Relaxed surfaces of Zr2GeO6 (C2/c)

Miller indices refer to the conventional cell with roughly a = 7.0 Å, b = 10.5 Å, c = 11.1 Å, beta = 108.4°. A slab's termination, or an adsorbate's site, needn't be the most stable one. Unless it was free, the lattice is the bulk crystal's, which may come from another functional.

A (010) slab (8 Ge, 48 O and 16 Zr atoms), relaxed in r2SCAN:
72
Lattice="7.076 0 0 -3.4718 10.5082 0 0 0 24.8914" pbc="T T F"
O 6.322 0.836 7.526
O -0.982 4.418 7.526
O 2.585 7.734 7.544
O -0.717 8.028 7.544
O 2.599 0.785 7.629
O 2.741 4.469 7.629
Ge 2.658 6.114 8.295
Ge -0.789 9.648 8.295
Zr -0.868 2.627 8.422
Zr -0.92 6.195 8.478
Zr 2.788 9.568 8.478
Zr 2.67 2.627 8.61
O 4.197 6.315 9.181
O -2.329 9.447 9.181
O 1.124 6.067 9.268
O 0.744 9.695 9.268
O 4.499 2.256 9.363
O 0.841 2.998 9.363
O 6.41 0.717 10.24
O -1.07 4.537 10.24
O -0.859 7.419 10.219
O 2.727 8.343 10.219
O 2.439 1.179 10.351
O 2.901 4.075 10.351
Zr 0.934 7.881 10.95
Ge 0.872 0.864 11.132
Ge 4.468 4.39 11.132
Zr -2.604 7.881 11.097
Zr 4.376 0.91 11.17
Zr 0.964 4.344 11.17
O 1.311 6.225 11.947
O 0.557 9.537 11.947
O 0.663 2.402 12.042
O 4.677 2.852 12.042
O 4.164 5.933 11.968
O -2.295 9.829 11.968
O -1.073 7.656 12.849
O 2.941 8.106 12.849
O 5.899 0.679 12.923
O 3.047 0.971 12.945
O 2.293 4.283 12.945
O -0.559 4.575 12.923
Zr 2.64 6.165 13.722
Zr -0.772 9.598 13.722
Zr -0.868 2.627 13.795
Ge -0.864 6.118 13.76
Ge 2.732 9.644 13.76
Zr 2.67 2.627 13.942
O 0.703 6.433 14.54
O 1.165 9.329 14.54
O 0.877 2.165 14.672
O 4.463 3.089 14.672
O 4.674 5.971 14.651
O -2.806 9.791 14.651
O 2.764 7.51 15.528
O -0.895 8.252 15.528
O 2.86 0.813 15.623
O 2.48 4.441 15.623
O 5.933 1.061 15.71
O -0.593 4.193 15.71
Zr 0.934 7.881 16.282
Zr 0.816 0.941 16.414
Zr 4.524 4.314 16.414
Zr -2.604 7.881 16.469
Ge 4.394 0.86 16.597
Ge 0.947 4.394 16.597
O 4.321 2.48 17.347
O 1.019 2.774 17.347
O 0.863 6.039 17.262
O 1.005 9.723 17.262
O 4.586 6.09 17.365
O -2.718 9.672 17.365

A (010) slab (8 Ge, 48 O and 16 Zr atoms), relaxed in r2SCAN:
72
Lattice="7.076 0 0 -3.4718 10.5082 0 0 0 24.9006" pbc="T T F"
O 2.63 7.77 7.348
O -0.762 7.992 7.348
O 2.813 0.87 7.713
O 6.09 1.071 7.674
O -0.75 4.183 7.674
O 2.527 4.384 7.713
Zr -2.604 7.881 8.141
Ge 4.462 0.884 8.39
Ge 0.878 4.37 8.39
Zr 0.934 7.881 8.401
Zr 0.88 0.965 8.616
Zr 4.46 4.289 8.616
O 0.646 5.943 9.226
O 4.741 6.222 9.156
O -2.872 9.54 9.156
O 1.222 9.819 9.226
O 4.353 2.358 9.446
O 0.987 2.896 9.446
O 2.499 7.641 10.113
O -0.631 8.121 10.113
O 2.345 0.73 10.349
O 6.635 0.921 10.336
O -1.295 4.333 10.336
O 2.995 4.524 10.349
Zr -0.897 6.209 11.007
Zr 2.765 9.553 11.007
Ge 2.674 6.119 11.053
Ge -0.806 9.643 11.053
Zr -0.868 2.627 11.252
Zr 2.67 2.627 11.268
O 1.133 6.028 11.942
O 4.223 6.425 11.866
O -2.355 9.337 11.866
O 0.736 9.735 11.942
O 4.465 2.183 12.127
O 0.875 3.071 12.127
O -0.809 7.437 12.774
O 2.678 8.325 12.774
O 6.407 0.774 12.959
O 2.421 1.171 13.034
O 2.919 4.083 13.034
O -1.066 4.481 12.959
Zr -2.604 7.881 13.632
Zr 0.934 7.881 13.648
Ge 0.872 0.865 13.847
Ge 4.468 4.389 13.847
Zr 4.377 0.955 13.893
Zr 0.963 4.299 13.893
O 4.147 5.985 14.552
O 1.361 6.175 14.565
O 0.508 9.588 14.565
O -2.279 9.778 14.552
O 0.697 2.387 14.788
O 4.643 2.867 14.788
O -0.921 7.612 15.454
O 2.789 8.151 15.454
O 5.92 0.689 15.675
O 2.939 0.968 15.744
O 2.401 4.286 15.744
O -0.58 4.565 15.675
Zr 2.683 6.219 16.284
Zr -0.814 9.543 16.284
Zr -0.868 2.627 16.5
Ge -0.812 6.138 16.511
Ge 2.68 9.624 16.511
Zr 2.67 2.627 16.76
O 4.615 6.124 17.188
O 0.816 6.325 17.226
O 1.052 9.437 17.226
O -2.747 9.638 17.188
O 0.828 2.516 17.552
O 4.512 2.738 17.552

A (011) slab (12 Ge, 72 O and 24 Zr atoms), relaxed in r2SCAN with the first 46 atoms held:
108
Lattice="7.076 0 0 -3.4718 14.9197 0 0 0 27.1108" pbc="T T F"
O 0.676 5.697 11.282
Ge 2.669 10.926 11.339
Zr -0.925 10.965 11.356
O -1.09 8.504 11.458
O 4.664 6.019 11.606
O 2.478 12.66 11.775
O 1.156 10.175 11.923
Zr 0.991 7.714 12.025
Ge 4.473 7.753 12.042
O -0.609 12.982 12.099
O 4.192 10.513 12.151
O 2.892 2.105 12.528
O -2.958 14.546 12.539
Zr -0.868 4.612 12.68
Zr 2.67 4.56 12.732
O 1.229 14.763 12.751
O 5.928 2.331 12.868
O 0.916 3.647 12.982
O 2.316 6.447 13.173
Zr 0.811 1.532 13.314
Ge 4.405 1.515 13.274
O -0.573 6.657 13.393
O -0.82 10.617 13.468
O 4.424 4.303 13.643
O 4.177 8.263 13.718
Ge -0.801 13.404 13.837
Zr 2.793 13.387 13.797
O 1.288 8.473 13.938
O 2.688 11.272 14.129
O -2.324 12.589 14.243
O 2.375 0.157 14.36
Zr 4.472 10.308 14.43
Zr 0.934 10.36 14.379
O 6.562 0.374 14.572
O 0.712 12.815 14.583
O 4.214 1.938 15.012
O -0.588 4.406 14.96
Ge -0.869 7.167 15.068
Zr 2.613 7.206 15.086
O 2.448 4.744 15.188
O 1.126 2.26 15.336
O -1.06 8.901 15.504
O 4.694 6.416 15.652
Ge 0.935 3.994 15.772
Zr 4.529 3.955 15.755
O 2.929 9.223 15.829
O -0.898 11.696 7.498
O 2.322 11.85 7.621
O 3.927 9.358 7.654
O 0.759 9.478 8.017
Ge 0.718 11.309 8.136
Zr 4.27 11.209 8.241
O 3.896 3.455 8.644
O -0.677 5.937 8.832
O 2.304 5.966 8.941
Zr -0.818 8.308 8.992
Zr 2.689 8.407 9.006
O 4.419 7.316 9.122
O 0.726 3.442 9.222
Ge 0.787 5.255 9.529
Zr 4.32 5.261 9.556
O -1.425 10.06 9.573
O 2.871 10.357 9.72
O 2.865 14.305 9.726
O 0.581 12.076 9.847
O 2.84 0.091 10.01
Zr 3.034 2.302 9.964
O 0.859 7.955 9.963
O -2.283 12.272 10.086
O 5 1.535 10.227
Ge -0.554 2.484 10.223
Zr 1.144 14.003 10.637
Zr -2.457 14.155 10.642
O 5.767 3.984 10.747
O 2.991 4.13 10.822
O 0.8 1.591 10.911
O 2.965 8.143 11.195
O 0.64 6.777 15.916
O 2.804 13.329 16.199
O 0.613 10.79 16.289
O -2.162 10.936 16.364
Zr 6.061 0.765 16.469
Zr 2.461 0.917 16.474
Ge 4.159 12.436 16.888
O -1.396 13.385 16.884
O 5.888 2.648 17.025
O 2.745 6.965 17.148
Zr 0.57 12.618 17.146
O 0.764 14.828 17.101
O 3.023 2.844 17.264
O 0.739 0.615 17.385
O 0.733 4.563 17.39
O 5.03 4.86 17.538
Zr -0.716 9.659 17.555
Ge 2.818 9.665 17.582
O 2.878 11.478 17.889
O -0.815 7.604 17.989
Zr 0.915 6.513 18.105
Zr 4.422 6.612 18.119
O 1.3 8.954 18.17
O 4.282 8.982 18.279
O -0.291 11.464 18.467
Zr -0.666 3.71 18.87
Ge 2.886 3.61 18.975
O 2.845 5.441 19.094
O 1.283 3.07 19.49
O -0.323 5.562 19.457
O 4.502 3.223 19.613

A (110) slab (8 Ge, 48 O and 16 Zr atoms), relaxed in r2SCAN:
72
Lattice="6.3688 0 0 -1.9287 10.8975 0 0 0 26.4941" pbc="T T F"
O 3.423 5.769 7.474
O 1.224 1.534 7.997
O 0.925 4.567 8.125
Ge 1.826 3.076 8.423
Zr 4.961 5.016 8.421
O -0.311 6.854 8.359
O 3.483 8.376 8.525
O 3.574 3.271 8.571
Zr 2.07 6.476 8.792
O -0.375 9.775 8.859
Ge -1.207 8.233 9.094
O 5.257 1.1 9.471
Zr 2.175 9.964 9.704
Zr 0.846 0.543 9.854
O 3.831 5.933 9.923
O 1.478 8.102 9.954
O 5.415 3.917 10.121
O 2.957 0.589 10.233
O 1.697 2.714 10.246
Zr 4.056 2.332 10.602
O 3.893 9.943 10.636
O 1.318 5.761 10.651
O -0.986 7.924 10.853
Zr 0.616 4.024 11.359
Ge 3.995 5.728 11.707
Zr 0.817 7.463 11.818
O 5.897 2.164 11.945
O 3.331 4.09 11.933
O 1.773 9.538 12.013
O -0.742 10.782 12.103
O 3.112 7.171 12.237
O -0.712 5.66 12.372
Zr 4.116 9.164 12.476
O 3.344 1.621 12.672
Ge 0.84 10.847 12.867
O -0.508 8.398 13.192
O 1.017 4.059 13.302
Ge 6.038 1.609 13.627
O 3.534 10.835 13.823
Zr 2.762 3.292 14.019
O 1.222 6.796 14.122
O 3.766 5.286 14.257
O 1.251 1.674 14.391
O 5.105 2.918 14.481
O 0.981 10.292 14.55
O 3.547 8.367 14.561
Zr -0.308 4.993 14.676
Ge 2.883 6.728 14.787
Zr -0.107 8.432 15.135
O 1.495 4.532 15.641
O -0.809 6.695 15.843
O 2.985 2.513 15.858
Zr 2.822 10.125 15.892
O -1.188 9.742 16.248
O 5.85 0.97 16.261
O 1.463 8.539 16.373
O 5.4 4.354 16.54
Zr 1.592 1.016 16.64
O 3.047 6.523 16.571
Zr 4.702 2.492 16.79
O 3.549 0.459 17.023
Ge 1.716 4.224 17.4
O 0.884 2.681 17.635
Zr 4.808 5.98 17.702
O 3.304 9.186 17.923
O 3.395 4.08 17.97
O 0.82 5.602 18.136
Zr 1.916 7.44 18.073
Ge -1.317 9.38 18.071
O -0.416 7.889 18.369
O 1.214 0.024 18.497
O 3.455 6.687 19.02

A (023) slab (16 Ge, 96 O and 32 Zr atoms), relaxed in r2SCAN with the first 66 atoms held:
144
Lattice="7.076 0 0 0.0662 19.0477 0 0 0 27.3198" pbc="T T F"
O 4.76 2.437 11.312
O 2.652 4.631 11.271
O 4.701 8.838 11.38
O 4.664 15.118 11.466
O 2.95 17.297 11.518
O 2.892 11.099 11.604
O 5.986 17.583 11.808
O 6.16 5.145 12.048
O 5.928 11.254 11.981
Zr 4.406 4.201 12.114
Zr 6.265 7.284 12.136
Ge 2.603 0.934 12.165
Zr 6.085 0.97 12.19
Zr 0.868 4.14 12.154
Ge 2.671 7.293 12.178
Ge 4.405 10.375 12.22
Zr 6.208 13.528 12.244
Zr 0.991 16.698 12.209
Ge 4.473 16.733 12.234
Zr 0.811 10.384 12.262
Zr 2.67 13.467 12.285
O 1.148 6.413 12.417
O 0.916 12.523 12.351
O 1.09 0.084 12.59
O 4.184 6.568 12.794
O 4.126 0.371 12.881
O 2.412 2.55 12.932
O 2.375 8.83 13.018
O 4.424 13.036 13.127
O 2.316 15.23 13.087
O 6.4 2.802 13.313
O 6.562 9.002 13.269
O 6.503 15.394 13.343
O 4.214 10.449 14.007
O 4.177 16.905 13.977
O 4.052 4.249 14.051
O 6.19 0.214 14.193
O 1.288 17.068 14.233
O 1.163 4.421 14.301
O 1.126 10.701 14.388
O 6.488 12.88 14.439
O 6.43 6.682 14.525
O 2.448 13.167 14.729
O 2.39 6.837 14.903
O 2.622 0.728 14.969
Zr 0.934 18.832 15.035
Zr 2.727 2.867 15.058
Ge 6.209 2.876 15.1
Ge 0.867 5.958 15.142
Zr 4.529 12.281 15.13
Zr 2.613 15.6 15.111
Ge 6.207 15.565 15.086
Zr 4.472 18.771 15.076
Zr 4.349 5.967 15.184
Zr 6.208 9.05 15.206
Zr 2.67 9.111 15.166
Ge 0.935 12.316 15.155
O 4.686 1.996 15.338
O 4.454 8.106 15.272
O 4.694 14.715 15.512
O 0.646 2.151 15.716
O 0.654 15.001 15.802
O 5.913 4.413 15.94
O 6.016 17.18 15.853
O 0.886 8.619 16.049
O 5.854 10.814 16.008
O 4.914 6.745 7.99
O 3.969 13.198 8.077
O 3.766 0.375 8.24
O 1.743 6.803 8.151
O 6.686 8.92 8.356
O 6.173 2.459 8.494
O 0.754 13.127 8.554
O 0.792 0.298 8.668
O 3.071 9.604 8.721
O 2.184 3.008 8.803
O 2.351 15.591 8.841
O 6.427 15.64 8.77
Ge 5.755 5.602 9.058
Zr 4.94 8.569 9.124
Ge 0.683 2.054 9.16
Zr 2.332 5.288 9.214
Zr 1.372 8.519 9.172
O 5.176 10.969 9.157
Zr 3.158 11.771 9.154
O 4.439 16.987 9.237
Zr 4.34 2.002 9.251
Ge 0.824 14.8 9.276
Zr 4.329 14.806 9.303
Zr 6.309 17.902 9.346
O 4.427 4.471 9.404
O 0.284 4.927 9.446
Ge 6.657 11.952 9.386
Zr 2.733 18.128 9.384
O 0.963 10.98 9.888
O 5.589 0.463 10.224
O 5.788 6.951 10.226
O 5.825 13.283 10.217
O 0.901 17.382 10.219
O 3.053 13.408 10.332
O 2.757 7.195 10.383
O 2.803 0.844 10.458
O 0.472 2.351 10.959
O 0.561 8.675 11.052
O 0.749 14.839 11.086
O 2.855 17.459 16.234
O 2.977 4.575 16.268
O 3.066 10.9 16.36
O 0.781 6.056 16.937
O 0.735 12.407 16.862
O 0.551 18.89 16.987
O 4.826 6.299 17.093
O 5.025 12.788 17.096
O 2.703 14.916 17.101
O 4.856 19.015 17.102
O 2.575 2.271 17.432
Ge 3.957 1.298 17.934
O 3.254 8.323 17.874
O 6.187 8.779 17.916
Zr 0.871 14.171 17.935
Zr 4.371 14.396 17.974
Ge 2.78 17.498 18.044
Zr 6.351 17.492 18.017
Zr 2.166 4.732 18.147
Zr 1.206 7.962 18.105
Zr 6.274 11.249 18.069
O 6.242 15.311 18.083
Zr 0.38 1.479 18.166
O 5.438 2.282 18.163
Zr 5.674 4.681 18.196
Ge 2.855 11.197 18.16
Ge 4.859 7.648 18.262
O 1.354 10.242 18.517
O 1.253 16.708 18.479
O 4.253 16.658 18.55
O 0.467 3.646 18.598
O 2.746 12.952 18.651
O 2.784 0.123 18.766
O 4.442 10.792 18.826
O 3.928 4.331 18.964
O 6.848 12.875 19.08
O 6.645 0.053 19.243
O 1.795 6.448 19.169
O 5.7 6.506 19.33
